Relaxed point defects in In8Te12S3 (C2/c)

Each is one defect in a periodic cell, named by the atoms that it adds and removes. Nearby atoms may have rearranged, and its site needn't be the most stable one. Unless it was free, the lattice is the bulk crystal's, which may come from another functional.

Te in place of one In atom (In31S12Te49, charge -1), loosely relaxed in r2SCAN+rVV10:
92
Lattice="-14.4234 0 -0.028 0 14.45 0 -6.9242 7.225 -14.2768" pbc="T T T"
Te -14.12 12.956 -14.164
S -17.817 14.39 -14.168
Te -6.934 20.211 -14.109
S -10.63 7.203 -14.011
Te -14.191 9.49 -13.942
Te -6.953 16.67 -13.919
In -16.129 20.334 -13.035
In -18.921 8.63 -12.939
In -8.85 13.165 -12.917
Te -17.899 18.109 -12.87
In -19.302 12.685 -12.821
In -11.733 15.801 -12.844
In -12.103 19.915 -12.78
Te -10.621 10.899 -12.728
Te -17.382 10.805 -12.177
In -15.597 16.568 -12.137
Te -10.252 18.011 -12.055
In -8.326 9.325 -12.009
Te -19.466 14.839 -11.018
Te -19.41 7.027 -10.744
Te -9.135 7.03 -10.674
Te -15.653 7.419 -10.73
Te -12.665 7.386 -10.749
S -6.932 10.894 -10.683
Te -12.49 14.163 -10.74
Te -16.501 14.309 -10.745
Te -8.268 14.672 -10.66
S -14.27 18.081 -10.689
In -5.451 9.404 -9.32
Te -10.901 10.901 -9.317
In -12.901 16.491 -9.34
Te -18.244 18.109 -9.295
Te -17.483 10.739 -8.785
In -16.25 5.476 -8.745
In -8.992 12.795 -8.66
Te -10.6 18.045 -8.616
In -9.441 8.697 -8.457
In -12.271 5.899 -8.387
In -16.835 15.896 -8.419
Te -5.584 13.485 -8.301
S -17.733 7.174 -7.464
Te -14.157 9.466 -7.518
Te -7.11 16.82 -7.46
Te -7.021 5.776 -7.372
S -10.571 14.439 -7.405
Te -14.293 12.888 -7.34
Te -7.023 8.78 -6.975
Te -14.395 15.846 -6.975
S -10.754 7.22 -6.902
S -3.844 14.448 -6.857
Te -14.351 4.995 -6.809
Te -7.316 12.028 -6.521
In -16.267 8.542 -5.984
In -4.617 5.748 -5.876
Te -3.575 10.774 -5.885
In -9.113 15.767 -5.875
In -11.87 12.99 -5.825
Te -10.818 3.593 -5.619
In -12.275 8.852 -5.596
In -5.251 16.363 -5.493
Te -3.128 3.575 -4.992
In -8.475 5.156 -5.027
In -15.804 12.314 -4.972
Te -10.414 10.785 -4.942
Te -12.319 14.671 -3.652
S -7.043 3.614 -3.647
Te -12.997 6.977 -3.601
Te -16.006 7.055 -3.575
Te -4.87 7.415 -3.621
Te -8.994 7.47 -3.619
S -14.399 10.828 -3.579
Te -8.577 14.255 -3.557
Te -5.613 14.282 -3.579
Te -2.139 14.627 -3.594
Te -11.071 3.588 -2.212
In -5.669 5.144 -2.226
In -12.993 12.386 -2.247
Te -3.933 10.826 -2.128
Te -10.704 10.788 -1.578
In -9.217 1.675 -1.524
In -9.564 5.802 -1.491
In -2.028 8.97 -1.466
Te -3.426 3.557 -1.44
In -12.432 8.508 -1.322
In -2.421 12.989 -1.339
In -5.193 1.322 -1.218
Te -14.369 4.951 -0.37
Te -7.143 12.201 -0.368
S -10.699 14.438 -0.273
Te -14.418 1.515 -0.185
S -3.453 7.219 -0.177
Te -7.173 8.699 -0.2

Te in place of one In atom (In31S12Te49, charge -3), relaxed in r2SCAN+rVV10:
92
Lattice="-14.4234 0 -0.028 0 14.45 0 -6.9242 7.225 -14.2768" pbc="T T T"
Te -14.176 13.012 -14.162
S -17.895 14.289 -14.14
Te -6.881 20.44 -14.107
S -10.71 7.296 -13.976
Te -14.347 9.352 -14.027
Te -6.963 16.62 -13.888
In -16.308 20.377 -13.225
In -8.998 13.136 -13.006
Te -18.267 10.084 -12.899
In -19.433 12.567 -12.935
In -11.741 15.944 -12.893
Te -17.997 18.065 -12.881
Te -10.687 10.848 -12.729
In -12.172 20.102 -12.631
In -8.272 9.308 -12.2
In -15.676 16.653 -12.066
Te -10.282 18.147 -12.072
Te -16.155 10.951 -11.368
Te -19.305 6.865 -10.799
Te -8.624 6.977 -10.752
Te -16.425 7.265 -10.758
Te -12.373 14.231 -10.782
Te -5.235 14.511 -10.786
Te -12.964 7.476 -10.694
S -7.058 10.9 -10.693
Te -16.458 14.368 -10.697
Te -8.29 14.622 -10.737
S -14.321 18.125 -10.598
In -5.469 9.314 -9.617
Te -10.938 10.827 -9.358
In -12.872 16.515 -9.327
Te -18.32 18.084 -9.227
Te -17.522 10.836 -8.808
In -9.016 12.728 -8.78
In -16.201 5.327 -8.74
In -9.394 8.618 -8.652
Te -10.559 18.075 -8.69
In -12.267 5.918 -8.527
In -4.93 13.007 -8.38
In -16.748 15.968 -8.412
Te -14.21 9.512 -7.49
Te -7.034 16.583 -7.544
Te -6.989 5.814 -7.389
S -17.674 7.155 -7.434
S -10.548 14.368 -7.44
Te -14.354 12.899 -7.287
Te -6.968 8.789 -7.123
S -10.722 7.226 -7.011
Te -14.319 15.887 -6.95
Te -7.09 12.108 -6.882
S -3.601 14.457 -6.853
Te -14.269 5.021 -6.803
In -16.347 8.639 -5.951
In -4.606 5.782 -5.859
In -9.094 15.722 -5.911
In -11.896 12.975 -5.844
Te -10.763 3.584 -5.696
In -12.225 8.83 -5.685
Te -3.705 10.754 -5.564
In -5.132 16.223 -5.605
Te -3.152 3.58 -4.996
In -8.461 5.181 -5.042
Te -10.416 10.79 -4.976
In -15.898 12.303 -4.893
S -7.033 3.639 -3.704
Te -13.017 7.006 -3.656
Te -12.399 14.684 -3.727
Te -16.006 7.107 -3.584
Te -4.891 7.44 -3.611
Te -9.067 7.467 -3.609
Te -8.517 14.192 -3.638
Te -5.522 14.233 -3.61
S -14.431 10.859 -3.493
Te -2.183 14.623 -3.502
Te -11.05 3.571 -2.422
In -5.741 5.175 -2.231
In -12.986 12.451 -2.206
Te -3.992 10.875 -1.836
Te -10.764 10.73 -1.566
In -9.444 1.478 -1.549
In -9.603 5.745 -1.497
In -2.007 9.031 -1.48
Te -3.521 3.559 -1.448
In -5.276 1.326 -1.261
In -12.479 8.461 -1.308
In -2.418 13.044 -1.188
Te -14.539 5.005 -0.509
S -10.915 14.324 -0.408
Te -14.352 1.666 -0.3
Te -7.151 12.161 -0.272
S -3.53 7.286 -0.211
Te -7.252 8.801 -0.143

Te in place of one In atom (In31S12Te49, charge -5), relaxed in r2SCAN+rVV10:
92
Lattice="-14.4234 0 -0.028 0 14.45 0 -6.9242 7.225 -14.2768" pbc="T T T"
Te -14.168 12.982 -14.156
Te -6.922 20.317 -14.198
S -10.727 7.179 -14.05
Te -14.334 9.326 -13.967
S -18.004 14.083 -13.936
Te -7.034 16.654 -13.92
In -8.989 13.112 -12.986
In -16.342 20.398 -13.005
In -11.741 15.911 -12.919
Te -18.407 9.797 -12.776
Te -10.744 10.845 -12.736
In -19.672 12.258 -12.656
Te -18.004 18.04 -12.704
In -12.186 19.95 -12.641
In -8.295 9.366 -12.22
Te -10.227 18.061 -12.077
In -15.599 16.666 -12.037
Te -16.335 11.207 -11.504
Te -16.144 7.493 -10.763
S -7.105 10.97 -10.761
Te -12.328 14.236 -10.768
Te -5.252 14.486 -10.77
Te -8.293 14.683 -10.758
Te -6.067 6.39 -10.697
Te -8.829 6.986 -10.743
Te -12.325 7.485 -10.72
S -14.168 18.17 -10.684
Te -16.398 14.431 -10.605
In -5.061 9.084 -9.725
Te -10.914 10.837 -9.361
In -12.799 16.553 -9.351
Te -18.288 18.194 -9.305
In -8.763 12.536 -8.999
In -16.305 5.615 -8.791
Te -17.167 11.168 -8.786
Te -10.533 18.088 -8.602
In -12.26 5.936 -8.46
In -9.416 8.649 -8.447
In -16.736 16.084 -8.372
In -4.823 13.01 -8.347
S -10.406 14.303 -7.552
Te -14.177 9.399 -7.54
Te -7.032 16.653 -7.546
S -17.795 7.268 -7.425
Te -7.127 5.864 -7.279
Te -14.27 13.026 -7.345
Te -7.041 8.792 -7.005
Te -14.26 16.018 -6.953
Te -14.363 5.028 -6.886
S -10.79 7.227 -6.885
Te -7.024 12.122 -6.892
S -3.621 14.606 -6.828
In -16.336 8.678 -5.951
In -11.791 12.975 -5.967
In -9.095 15.702 -5.986
In -4.686 5.856 -5.832
Te -10.805 3.527 -5.615
In -12.292 8.967 -5.594
Te -3.542 10.903 -5.633
In -5.203 16.298 -5.54
Te -3.191 3.655 -5.027
Te -10.331 10.798 -5.048
In -8.525 5.167 -4.938
In -15.716 12.383 -4.938
Te -12.211 14.619 -3.746
S -7.082 3.586 -3.635
Te -12.882 7.021 -3.602
Te -15.856 7.087 -3.632
Te -5.065 7.47 -3.591
S -14.273 10.844 -3.626
Te -8.615 14.225 -3.631
Te -5.656 14.242 -3.627
Te -9.345 7.393 -3.469
Te -2.093 14.663 -3.541
Te -11.087 3.493 -2.333
In -5.751 5.152 -2.235
In -12.85 12.378 -2.228
Te -4.015 10.797 -1.888
In -2.062 8.916 -1.513
In -9.465 1.431 -1.429
Te -3.558 3.526 -1.442
Te -10.755 10.606 -1.388
In -5.306 1.277 -1.255
In -9.685 5.662 -1.323
In -2.443 12.995 -1.335
In -12.466 8.324 -1.115
Te -14.551 5.01 -0.503
S -10.899 14.178 -0.39
Te -14.417 1.53 -0.32
S -3.557 7.212 -0.224
Te -7.259 8.789 -0.159
Te -7.245 12.158 -0.229

Te in place of one In atom (In31S12Te49, charge +2, atomic moments summing to 0.6 μB), loosely relaxed in r2SCAN+rVV10:
92
Lattice="-14.4234 0 -0.028 0 14.45 0 -6.9242 7.225 -14.2768" pbc="T T T"
Te -6.97 19.991 -14.182
Te -14.169 12.987 -14.095
S -10.682 7.124 -14.021
S -17.892 14.542 -14.016
Te -14.212 9.435 -13.944
Te -7.036 16.748 -13.943
Te -18.944 8.957 -13.017
In -8.887 13.08 -13.005
In -16.169 20.428 -13.039
In -11.73 15.837 -12.915
Te -10.63 10.836 -12.77
In -19.323 12.768 -12.776
Te -17.899 18.147 -12.824
In -12.224 19.905 -12.735
In -8.378 9.141 -12.288
In -15.644 16.538 -12.108
Te -10.284 18.06 -12.054
Te -17.237 11.06 -11.968
S -6.725 10.645 -11.087
Te -19.111 7.143 -10.88
Te -9.037 6.948 -10.728
Te -15.606 7.449 -10.693
Te -12.718 7.422 -10.745
Te -12.188 14.185 -10.739
Te -16.387 14.269 -10.671
Te -8.424 14.633 -10.703
Te -5.47 14.646 -10.689
S -14.274 18.077 -10.701
Te -10.897 10.84 -9.393
In -12.865 16.495 -9.384
Te -18.215 18.122 -9.366
In -5.579 9.326 -9.313
In -16.214 5.461 -8.742
In -9.098 12.785 -8.659
Te -10.555 18.083 -8.749
In -9.449 8.629 -8.56
Te -17.729 10.91 -8.591
In -12.275 5.901 -8.404
In -16.745 15.942 -8.442
In -5.066 13.151 -8.336
S -17.75 7.175 -7.462
Te -14.221 9.505 -7.549
Te -6.976 16.712 -7.485
S -10.594 14.457 -7.438
Te -7.039 5.702 -7.314
Te -14.286 12.999 -7.333
Te -7.062 8.681 -7.003
Te -14.3 15.958 -6.975
S -10.778 7.254 -6.941
Te -14.331 4.983 -6.803
Te -7.151 12.181 -6.812
S -3.572 14.464 -6.822
In -16.271 8.535 -5.956
In -9.081 15.777 -5.966
In -4.61 5.759 -5.814
In -11.874 13.002 -5.841
Te -10.834 3.569 -5.748
In -12.286 8.972 -5.669
Te -3.594 10.79 -5.605
In -5.095 16.118 -5.55
Te -3.175 3.553 -4.966
In -8.638 5.212 -5.006
Te -10.36 10.831 -5.03
In -15.722 12.38 -4.943
S -14.297 10.806 -3.661
S -7.165 3.674 -3.581
Te -15.798 7.025 -3.62
Te -12.832 7.061 -3.631
Te -5.06 7.421 -3.627
Te -9.294 7.477 -3.566
Te -5.858 14.25 -3.56
Te -12.061 14.664 -3.571
Te -8.86 14.368 -3.499
Te -1.881 14.677 -3.414
In -12.928 12.34 -2.289
Te -3.994 10.728 -2.184
In -5.69 5.197 -2.131
In -8.754 2.346 -1.986
Te -11.162 3.641 -1.979
Te -3.469 3.532 -1.479
In -2.05 8.873 -1.549
Te -10.652 10.806 -1.516
In -9.677 5.893 -1.32
In -12.462 8.596 -1.298
In -2.518 12.883 -1.342
In -5.2 1.269 -1.241
Te -14.638 1.231 -0.557
Te -14.324 5.052 -0.403
Te -7.222 12.218 -0.375
S -3.481 7.192 -0.219
Te -7.211 8.723 -0.173
S -10.733 0.261 -0.137

Te in place of one In atom (In31S12Te49, charge -2, atomic moments summing to 0.6 μB), relaxed in r2SCAN+rVV10:
92
Lattice="-14.4234 0 -0.028 0 14.45 0 -6.9242 7.225 -14.2768" pbc="T T T"
Te -14.178 12.985 -14.163
S -17.909 14.263 -14.122
Te -6.853 20.448 -14.109
S -10.695 7.273 -13.974
Te -14.332 9.359 -14.023
Te -6.948 16.621 -13.877
In -16.293 20.374 -13.221
Te -18.282 10.049 -12.988
In -9.014 13.142 -13.006
In -19.48 12.552 -12.922
In -11.77 15.908 -12.882
Te -17.991 18.071 -12.872
Te -10.673 10.836 -12.725
In -12.196 20.109 -12.639
In -8.244 9.319 -12.196
In -15.675 16.652 -12.071
Te -10.307 18.137 -12.091
Te -16.308 10.96 -11.341
Te -19.241 6.977 -10.861
Te -8.606 6.981 -10.758
Te -16.348 7.307 -10.77
Te -12.395 14.213 -10.769
Te -19.655 14.52 -10.83
Te -12.944 7.484 -10.693
S -6.992 10.911 -10.721
Te -16.465 14.373 -10.692
Te -8.298 14.627 -10.741
S -14.319 18.127 -10.608
In -5.534 9.29 -9.515
Te -10.927 10.824 -9.374
In -12.895 16.506 -9.327
Te -18.319 18.101 -9.263
In -16.21 5.35 -8.753
In -9.027 12.741 -8.777
In -9.416 8.598 -8.651
Te -17.643 10.857 -8.714
Te -10.576 18.073 -8.736
In -12.287 5.913 -8.527
In -4.997 13.085 -8.369
In -16.761 15.986 -8.414
Te -7.028 16.605 -7.552
Te -14.215 9.516 -7.494
Te -6.998 5.797 -7.38
S -17.688 7.179 -7.439
S -10.556 14.378 -7.447
Te -14.357 12.912 -7.3
Te -7.006 8.761 -7.071
S -10.739 7.214 -7.011
Te -7.111 12.126 -6.867
Te -14.331 15.897 -6.948
Te -14.289 5.017 -6.812
S -3.614 14.484 -6.849
In -4.606 5.794 -5.856
In -16.319 8.606 -5.938
In -9.083 15.715 -5.924
In -11.892 12.978 -5.846
Te -10.766 3.562 -5.675
In -12.23 8.835 -5.689
In -5.137 16.255 -5.597
Te -3.663 10.764 -5.497
Te -3.14 3.596 -5.012
In -8.47 5.159 -5.035
Te -10.412 10.789 -4.994
In -15.828 12.33 -4.887
S -7.043 3.619 -3.696
Te -8.478 14.17 -3.666
Te -12.424 14.681 -3.733
Te -12.995 7.003 -3.649
Te -15.98 7.082 -3.578
Te -9.117 7.439 -3.609
Te -4.915 7.432 -3.6
Te -5.479 14.246 -3.613
S -14.416 10.851 -3.482
Te -2.178 14.641 -3.512
Te -11.054 3.532 -2.363
In -5.735 5.151 -2.233
In -12.955 12.444 -2.203
Te -3.935 10.873 -1.893
In -9.374 1.438 -1.587
Te -10.748 10.722 -1.554
In -9.607 5.736 -1.48
In -1.964 9.006 -1.483
Te -3.512 3.555 -1.446
In -12.461 8.459 -1.299
In -5.259 1.319 -1.248
In -2.375 13.065 -1.201
Te -14.563 5.014 -0.522
S -10.88 14.327 -0.422
Te -14.361 1.675 -0.322
Te -7.15 12.152 -0.286
S -3.533 7.297 -0.215
Te -7.261 8.773 -0.146

Te in place of one In atom (In31S12Te49, charge -4, atomic moments summing to 0.6 μB), relaxed in r2SCAN+rVV10:
92
Lattice="-14.4234 0 -0.028 0 14.45 0 -6.9242 7.225 -14.2768" pbc="T T T"
Te -14.155 12.958 -14.16
Te -6.915 20.314 -14.181
S -10.714 7.188 -14.047
Te -14.334 9.351 -13.972
S -17.964 14.095 -13.955
Te -7.031 16.611 -13.905
In -8.979 13.105 -13.026
In -16.337 20.366 -13.015
In -11.729 15.905 -12.938
Te -18.441 9.761 -12.731
Te -10.727 10.841 -12.748
In -19.577 12.29 -12.716
Te -17.987 18.008 -12.687
In -12.172 19.951 -12.67
In -8.295 9.359 -12.242
Te -10.226 18.056 -12.088
In -15.577 16.627 -12.043
Te -16.374 11.163 -11.473
Te -16.096 7.47 -10.793
Te -12.288 14.233 -10.775
Te -5.281 14.484 -10.782
Te -8.311 14.64 -10.762
Te -5.938 6.675 -10.689
Te -8.798 7.01 -10.726
Te -12.252 7.469 -10.715
S -7.11 10.938 -10.718
S -14.172 18.143 -10.681
Te -16.405 14.409 -10.601
In -5.275 9.303 -9.753
Te -10.918 10.837 -9.371
In -12.807 16.534 -9.343
Te -18.278 18.179 -9.329
In -8.896 12.647 -8.864
In -16.294 5.607 -8.813
Te -17.353 11.053 -8.763
Te -10.532 18.089 -8.619
In -12.242 5.941 -8.438
In -9.408 8.675 -8.439
In -16.736 16.072 -8.38
In -4.879 13.084 -8.339
Te -14.192 9.442 -7.539
S -10.472 14.346 -7.493
Te -7.039 16.617 -7.544
S -17.789 7.267 -7.449
Te -7.092 5.871 -7.305
Te -14.303 12.968 -7.333
Te -6.975 8.849 -7.06
Te -14.272 15.969 -6.958
Te -14.361 5.044 -6.89
S -10.768 7.257 -6.882
Te -7.047 12.13 -6.87
S -3.615 14.594 -6.819
In -16.329 8.643 -5.949
In -11.833 12.965 -5.916
In -9.097 15.725 -5.938
In -4.668 5.865 -5.834
Te -10.8 3.552 -5.632
In -12.31 8.985 -5.59
Te -3.6 10.835 -5.607
In -5.203 16.305 -5.531
Te -3.176 3.654 -5.054
Te -10.33 10.802 -5.059
In -8.515 5.186 -4.971
In -15.765 12.341 -4.921
S -7.079 3.601 -3.676
Te -12.265 14.615 -3.716
Te -12.853 7.014 -3.613
Te -15.839 7.072 -3.632
Te -5.077 7.47 -3.596
S -14.285 10.83 -3.609
Te -8.596 14.213 -3.621
Te -5.631 14.242 -3.618
Te -9.331 7.394 -3.486
Te -2.111 14.642 -3.543
Te -11.081 3.487 -2.325
In -5.742 5.144 -2.249
In -12.851 12.36 -2.207
Te -3.989 10.797 -1.904
Te -3.54 3.52 -1.468
In -2.042 8.909 -1.526
In -9.462 1.416 -1.426
Te -10.747 10.597 -1.385
In -9.655 5.646 -1.344
In -2.428 12.991 -1.315
In -5.301 1.285 -1.25
In -12.459 8.327 -1.125
Te -14.526 4.974 -0.507
S -10.901 14.17 -0.379
Te -14.399 1.53 -0.317
S -3.548 7.205 -0.245
Te -7.248 8.763 -0.164
Te -7.234 12.161 -0.24

Te in place of one S atom (In32S11Te49, charge +2), loosely relaxed in r2SCAN+rVV10:
92
Lattice="-14.4234 0 -0.028 0 14.45 0 -6.9242 7.225 -14.2768" pbc="T T T"
S -10.621 7.293 -14.061
Te -14.221 12.99 -14.116
Te -18.616 14.302 -14.07
Te -6.933 20.064 -14.121
Te -7.103 17.008 -14.017
Te -14.132 9.497 -13.911
In -16.083 20.245 -13.052
In -18.838 8.563 -12.967
In -8.791 13.349 -13.022
In -11.723 15.909 -12.954
Te -10.42 11.025 -12.899
Te -17.871 18.021 -12.874
In -12.108 20.028 -12.807
In -8.374 9.147 -12.2
Te -17.383 10.804 -12.205
Te -10.256 18.107 -12.138
In -15.581 16.49 -12.038
In -19.812 11.923 -11.773
Te -19.274 6.881 -10.801
Te -12.07 14.216 -10.779
Te -9.076 6.959 -10.698
Te -15.707 7.341 -10.732
Te -12.769 7.422 -10.746
Te -16.36 14.186 -10.708
S -14.231 18.047 -10.684
Te -5.413 14.507 -10.58
Te -8.383 14.688 -10.59
S -7.03 10.56 -10.508
In -12.786 16.491 -9.368
Te -10.917 10.864 -9.315
Te -18.186 18.017 -9.317
In -5.369 9.038 -9.138
In -16.253 5.422 -8.717
Te -17.737 10.918 -8.58
In -9.092 12.772 -8.575
Te -10.53 18.097 -8.646
In -9.431 8.67 -8.542
In -16.682 15.854 -8.48
In -12.293 5.872 -8.443
In -5.086 13.155 -8.121
Te -14.231 9.532 -7.604
Te -6.984 16.728 -7.485
S -17.767 7.192 -7.447
S -10.55 14.48 -7.393
Te -7.064 5.705 -7.291
Te -14.255 12.978 -7.348
S -10.769 7.221 -6.972
Te -14.263 15.929 -6.991
Te -7.088 8.643 -6.926
Te -14.337 4.99 -6.793
S -3.536 14.513 -6.76
Te -7.183 12.157 -6.676
In -16.274 8.586 -6.01
In -9.048 15.814 -5.887
In -4.66 5.824 -5.771
In -12.242 8.921 -5.815
In -11.856 13.006 -5.835
Te -10.814 3.588 -5.665
Te -3.581 10.837 -5.578
In -5.09 16.249 -5.547
Te -10.403 10.808 -4.987
In -15.723 12.45 -4.963
Te -3.146 3.646 -4.942
In -8.547 5.164 -4.914
Te -12.94 7.081 -3.734
Te -12.145 14.726 -3.665
S -7.094 3.63 -3.592
Te -15.899 7.115 -3.64
Te -5.063 7.507 -3.59
S -14.299 10.893 -3.571
Te -8.605 14.269 -3.574
Te -5.666 14.314 -3.566
Te -9.326 7.44 -3.545
Te -1.89 14.767 -3.532
Te -11.084 3.491 -2.256
Te -3.978 10.952 -2.253
In -12.904 12.508 -2.262
In -5.774 5.219 -2.206
In -12.727 8.992 -1.72
Te -3.384 3.684 -1.634
In -2.092 9.081 -1.644
Te -10.622 10.836 -1.614
In -9.146 1.681 -1.5
In -9.705 5.713 -1.393
In -2.416 13.095 -1.395
In -5.155 1.444 -1.29
Te -7.106 12.164 -0.399
S -3.4 7.319 -0.283
S -10.618 14.384 -0.288
Te -14.3 1.445 -0.22
Te -13.867 5.259 -0.155
Te -7.225 8.715 -0.189

Te in place of one S atom (In32S11Te49, charge +4), relaxed in r2SCAN+rVV10:
92
Lattice="-14.4234 0 -0.028 0 14.45 0 -6.9242 7.225 -14.2768" pbc="T T T"
S -10.56 7.375 -14.058
Te -14.106 12.904 -14.133
S -17.81 14.518 -14.125
Te -6.875 20.174 -14.088
Te -14.083 9.536 -13.967
Te -6.925 16.762 -13.947
In -16.051 20.435 -13.195
In -8.853 13.177 -12.976
Te -17.856 18.211 -13.005
In -18.863 8.701 -12.947
In -19.231 12.769 -12.928
In -11.72 15.876 -12.849
In -12.055 20.153 -12.742
Te -10.672 10.911 -12.314
In -8.573 8.981 -12.209
In -15.725 16.545 -12.22
Te -17.402 10.877 -12.1
Te -10.308 18.116 -12.049
Te -8.218 14.933 -10.919
Te -19.112 6.853 -10.822
Te -19.521 14.72 -10.817
Te -8.803 6.753 -10.666
Te -15.999 7.265 -10.676
Te -12.917 7.473 -10.736
Te -12.46 14.207 -10.696
Te -16.509 14.318 -10.672
S -14.3 17.987 -10.677
Te -6.772 10.769 -10.483
Te -11.043 10.793 -9.555
In -9.806 13.404 -9.25
In -12.892 16.49 -9.159
In -15.771 4.929 -9.082
In -5.036 8.802 -8.816
In -9.399 8.523 -8.655
Te -10.634 18.13 -8.651
Te -17.678 10.985 -8.484
Te -18.138 18.065 -8.476
In -12.284 6.019 -8.438
In -5.07 13.189 -8.42
In -16.714 15.701 -8.227
Te -7.498 11.862 -8.001
Te -14.225 9.567 -7.485
Te -7.086 16.637 -7.523
S -17.74 7.245 -7.408
Te -7.1 5.62 -7.287
Te -14.272 12.775 -7.296
S -10.726 14.535 -7.267
S -10.803 7.371 -6.963
Te -7.139 8.515 -6.915
Te -14.344 5.248 -6.771
Te -14.301 15.806 -6.824
S -3.767 14.369 -6.685
In -16.323 8.62 -5.88
In -4.721 5.981 -5.775
In -9.154 15.899 -5.847
Te -10.926 3.645 -5.662
In -11.916 12.938 -5.721
In -12.316 8.98 -5.556
Te -3.609 10.879 -5.492
In -5.331 16.119 -5.461
Te -3.282 3.59 -5.195
Te -10.31 10.803 -4.957
In -8.621 5.131 -4.914
In -15.709 12.364 -4.85
S -7.173 3.579 -3.607
Te -12.92 7.014 -3.62
Te -15.898 7.08 -3.558
Te -9.142 7.477 -3.583
S -14.217 10.827 -3.606
Te -12.13 14.705 -3.593
Te -5.016 7.526 -3.526
Te -5.835 14.191 -3.512
Te -8.828 14.309 -3.546
Te -1.785 14.726 -3.52
In -5.779 5.176 -2.275
Te -3.411 3.591 -2.174
Te -11.131 3.673 -2.168
In -12.93 12.43 -2.219
Te -3.856 10.871 -2.113
Te -10.607 10.815 -1.682
In -9.151 1.876 -1.539
In -5.12 1.439 -1.373
In -9.577 5.83 -1.403
In -12.418 8.601 -1.36
In -2.039 8.91 -1.414
In -2.355 13.086 -1.352
Te -14.39 4.933 -0.36
Te -7.025 12.228 -0.362
S -10.656 14.572 -0.321
Te -14.358 1.492 -0.173
S -3.529 7.179 -0.169
Te -7.169 8.677 -0.153

Te in place of one S atom (In32S11Te49, charge +1, atomic moments summing to 0.6 μB), relaxed in r2SCAN+rVV10:
92
Lattice="-14.4234 0 -0.028 0 14.45 0 -6.9242 7.225 -14.2768" pbc="T T T"
S -10.627 7.263 -14.058
Te -14.144 12.96 -14.134
Te -6.926 20.104 -14.122
Te -7.04 16.915 -13.982
Te -14.155 9.508 -13.932
Te -18.199 14.328 -13.936
In -16.084 20.321 -13.071
In -18.865 8.603 -12.982
In -8.904 13.224 -13.049
In -11.744 15.919 -12.945
Te -17.859 18.1 -12.877
Te -10.573 10.932 -12.822
In -12.112 20.018 -12.8
In -8.401 9.183 -12.175
Te -17.432 10.83 -12.173
Te -10.255 18.103 -12.146
In -19.878 12.03 -11.998
In -15.616 16.509 -12.044
Te -19.251 6.919 -10.803
Te -12.094 14.234 -10.76
Te -9.057 6.965 -10.691
Te -15.702 7.375 -10.725
Te -12.759 7.427 -10.741
Te -16.343 14.214 -10.664
S -14.251 18.069 -10.677
S -7.024 10.632 -10.57
Te -5.503 14.529 -10.629
Te -8.479 14.657 -10.645
In -12.815 16.516 -9.358
Te -10.928 10.859 -9.319
Te -18.189 18.043 -9.299
In -5.402 9.116 -9.219
In -16.214 5.413 -8.735
Te -17.731 10.927 -8.607
In -9.105 12.781 -8.59
Te -10.539 18.101 -8.641
In -9.445 8.661 -8.528
In -12.28 5.892 -8.425
In -16.7 15.873 -8.449
In -5.099 13.156 -8.198
Te -14.208 9.521 -7.557
S -17.725 7.196 -7.463
Te -6.991 16.72 -7.492
S -10.562 14.475 -7.382
Te -7.026 5.697 -7.343
Te -14.26 12.981 -7.346
Te -7.06 8.645 -6.973
Te -14.271 15.931 -6.974
S -10.771 7.234 -6.94
Te -14.322 5 -6.783
S -3.581 14.503 -6.782
Te -7.18 12.164 -6.712
In -16.266 8.572 -5.978
In -9.055 15.817 -5.89
In -4.615 5.797 -5.825
In -11.87 13.013 -5.812
In -12.25 8.919 -5.722
Te -10.798 3.61 -5.645
Te -3.585 10.823 -5.604
In -5.101 16.251 -5.541
In -8.494 5.168 -4.957
Te -10.393 10.822 -4.975
In -15.731 12.432 -4.962
Te -3.134 3.624 -4.943
Te -12.936 7.084 -3.667
S -7.069 3.619 -3.613
Te -15.899 7.098 -3.601
Te -9.173 7.476 -3.603
Te -4.977 7.466 -3.622
S -14.337 10.885 -3.599
Te -8.617 14.276 -3.578
Te -5.666 14.29 -3.579
Te -12.178 14.72 -3.639
Te -1.945 14.738 -3.534
Te -11.072 3.568 -2.267
In -12.944 12.46 -2.272
In -5.719 5.193 -2.224
Te -3.949 10.899 -2.227
In -2.052 9.036 -1.571
Te -10.638 10.871 -1.616
In -9.161 1.73 -1.542
Te -3.407 3.623 -1.546
In -9.605 5.773 -1.45
In -12.541 8.791 -1.482
In -2.412 13.055 -1.384
In -5.18 1.392 -1.282
Te -7.114 12.193 -0.396
S -3.465 7.304 -0.273
S -10.628 14.448 -0.305
Te -14.347 1.447 -0.219
Te -14.146 5.165 -0.218
Te -7.23 8.698 -0.172
